Li5CuO2Te (P4/mmm)

Li5CuO2Te was derived from Na5CuO2Te (P4/mmm; itself a constructed crystal) by replacing Na by Li.

PBEsol: plane-wave DFT (VASP), gave the structure
HSE06: hybrid DFT (VASP), at the PBEsol geometry
MACE-MPA-0: machine-learned potential, relaxed for itself
r2SCAN: meta-GGA DFT (VASP), relaxed for itself

Computing times, on virtual CPUs of a shared AMD EPYC server
Method | k-points | One run
PBEsol (VASP) | 7×7×4 | 89 s on 1 CPU
r2SCAN (VASP) | 7×7×4 | 3.2 min on 2 CPUs
MN15-L (VASP) | 7×7×4 | 22 min on 2 CPUs
HSE06 (VASP) | 4×4×2 | 2 min on 12 CPUs
MACE-MPA-0 | n/a | under 1 s on 1 CPU
One run is the wall time to compute the 9-atom cell from scratch, at fixed geometry with those k-points, plus any analysis of its bands, orbitals and charges, which differs between methods.

Spin-orbit coupling is left out of the properties listed below, though the crystal holds Te.

The crystal is tetragonal (P4/mmm). Its primitive cell in extended XYZ format, in Å:
9
Lattice="4.0151 0 0 0 0 -4.0151 0 7.9739 0" pbc="T T T"
O 0 2.191 0
O 0 5.782 0
Li 0 0 0
Li 0 1.953 -2.008
Li 0 6.021 -2.008
Li 2.008 1.953 0
Li 2.008 6.021 0
Cu 0 3.987 0
Te 2.008 0 -2.008

Property | Method and value
Band gap (eV) | PBEsol gives 1.54, HSE06 gives 2.21, r2SCAN gives 1.88
Formation energy (eV/atom) | PBEsol gives −1.321, MACE-MPA-0 gives −1.375
Volume per atom (Å³) | PBEsol gives 14.28, MACE-MPA-0 gives 15.16, r2SCAN gives 14.45
Bulk modulus (GPa) | PBEsol gives 48, MACE-MPA-0 gives 52
Harmonic-mean electron mass (m_e) | PBEsol gives 0.609
Shear modulus (GPa) | PBEsol gives 22, MACE-MPA-0 gives 25
Debye temperature from elasticity (K) | PBEsol gives 351, MACE-MPA-0 gives 377
Highest TO phonon at Γ (cm⁻¹) | PBEsol gives 645, MACE-MPA-0 gives 622

In PBEsol the gap is direct; the valence edge is mainly Te p; the conduction edge is mainly O p and Cu p.

At 0 K, PBEsol finds no imaginary vibration at the zone centre.